Relaxed surfaces of PtNi3 (P63/mmc)

Miller indices refer to the conventional cell with roughly a = 5.1 Å, c = 4.2 Å. A slab's termination, or an adsorbate's site, needn't be the most stable one. Unless it was free, the lattice is the bulk crystal's, which may come from another functional.

A (0001) slab (18 Ni and 6 Pt atoms, net moment 18.3 μB), relaxed in r2SCAN:
24
Lattice="5.144 0 0 -2.572 4.4548 0 0 0 24.6409" pbc="T T F"
Ni 1.253 0.723 7.125
Ni 3.891 0.723 7.125
Pt 0 2.97 7.125
Ni 2.572 3.008 7.125
Ni 0 1.452 9.171
Pt 2.572 1.485 9.236
Ni -1.315 3.729 9.171
Ni 1.315 3.729 9.171
Ni 1.247 0.72 11.274
Ni 3.897 0.72 11.274
Pt 0 2.97 11.301
Ni 2.572 3.015 11.274
Pt 2.572 1.485 13.34
Ni 0 1.44 13.367
Ni -1.325 3.735 13.367
Ni 1.325 3.735 13.367
Pt 0 2.97 15.405
Ni 1.257 0.726 15.47
Ni 3.887 0.726 15.47
Ni 2.572 3.003 15.47
Ni 0 1.446 17.515
Pt 2.572 1.485 17.516
Ni -1.319 3.732 17.515
Ni 1.319 3.732 17.515

A (10-10) slab (18 Ni and 6 Pt atoms, net moment 17.4 μB), relaxed in r2SCAN:
24
Lattice="4.1683 0 0 0 5.144 0 0 0 26.1316" pbc="T T F"
Ni 3.126 1.245 7.254
Ni 3.126 3.899 7.254
Ni 1.042 0 7.84
Pt 1.042 2.572 7.816
Pt 3.126 0 9.41
Ni 3.126 2.572 9.422
Ni 1.042 1.33 10.095
Ni 1.042 3.814 10.095
Ni 3.126 1.333 11.587
Ni 3.126 3.811 11.587
Pt 1.042 0 12.28
Ni 1.042 2.572 12.321
Ni 3.126 0 13.81
Pt 3.126 2.572 13.852
Ni 1.042 1.239 14.544
Ni 1.042 3.905 14.544
Ni 3.126 1.242 16.036
Ni 3.126 3.902 16.036
Ni 1.042 0 16.709
Pt 1.042 2.572 16.722
Pt 3.126 0 18.316
Ni 3.126 2.572 18.292
Ni 1.042 1.327 18.877
Ni 1.042 3.817 18.877

A (10-11) slab (24 Ni and 8 Pt atoms, net moment 23.4 μB), relaxed in r2SCAN:
32
Lattice="5.144 0 0 2.572 6.1009 0 0 0 25.8657" pbc="T T F"
Ni 3.929 4.115 7.315
Ni 6.359 4.115 7.315
Pt 2.572 6.077 8.114
Ni 5.144 6.019 8.192
Pt 2.572 2.414 8.577
Ni 5.144 2.428 8.605
Ni 3.875 4.436 9.624
Ni 6.413 4.436 9.624
Ni 1.305 0.843 10.145
Ni 3.839 0.843 10.145
Ni 2.572 2.79 11.155
Pt 5.144 2.847 11.18
Ni 5.144 5.368 11.621
Pt 2.572 5.336 11.694
Ni 1.326 1.207 12.662
Ni 3.818 1.207 12.662
Ni 3.818 3.679 13.204
Ni 6.47 3.679 13.204
Ni 2.572 5.619 14.245
Pt 5.144 5.651 14.171
Pt 5.144 2.039 14.685
Ni 2.572 2.096 14.71
Ni 3.839 4.044 15.721
Ni 6.449 4.044 15.721
Ni 1.269 0.45 16.242
Ni 3.875 0.45 16.242
Pt 2.572 2.472 17.288
Ni 5.144 2.458 17.261
Ni 2.572 4.968 17.674
Pt 5.144 4.91 17.751
Ni 1.215 0.771 18.551
Ni 3.929 0.771 18.551

A (20-21) slab (36 Ni and 12 Pt atoms, net moment 35.6 μB), relaxed in r2SCAN:
48
Lattice="5.144 0 0 2.572 9.4523 0 0 0 24.4266" pbc="T T F"
Pt 2.572 0.211 7.192
Ni 5.144 0.178 7.186
Ni 3.926 4.937 7.227
Ni 6.362 4.937 7.227
Ni 1.233 2.349 7.479
Ni 3.911 2.349 7.479
Ni 5.144 7.044 7.532
Pt 2.572 7.062 7.458
Pt 2.572 3.828 9.082
Ni 5.144 3.914 9.052
Ni 3.887 8.595 9.104
Ni 6.401 8.595 9.104
Ni 3.875 6.066 9.409
Ni 6.413 6.066 9.409
Ni 2.572 1.31 9.497
Pt 5.144 1.371 9.461
Ni 5.144 7.59 11.031
Ni 1.325 2.839 11.091
Ni 3.819 2.839 11.091
Pt 2.572 7.586 11.053
Ni 1.313 0.3 11.386
Ni 3.831 0.3 11.386
Ni 2.572 5.039 11.409
Pt 5.144 5.027 11.38
Ni 2.572 1.791 13.018
Pt 5.144 1.803 13.047
Ni 3.831 6.53 13.041
Ni 6.457 6.53 13.041
Ni 1.325 3.991 13.335
Ni 3.819 3.991 13.335
Ni 2.572 8.692 13.396
Pt 5.144 8.696 13.373
Ni 2.572 5.52 14.93
Ni 1.269 0.764 15.017
Ni 3.875 0.764 15.017
Pt 5.144 5.459 14.966
Pt 2.572 3.002 15.344
Ni 3.829 7.687 15.322
Ni 6.459 7.687 15.322
Ni 5.144 2.916 15.374
Ni 1.233 4.482 16.948
Ni 3.911 4.482 16.948
Ni 2.572 9.239 16.894
Pt 5.144 9.22 16.968
Ni 1.218 1.894 17.199
Ni 3.926 1.894 17.199
Pt 2.572 6.619 17.234
Ni 5.144 6.652 17.241
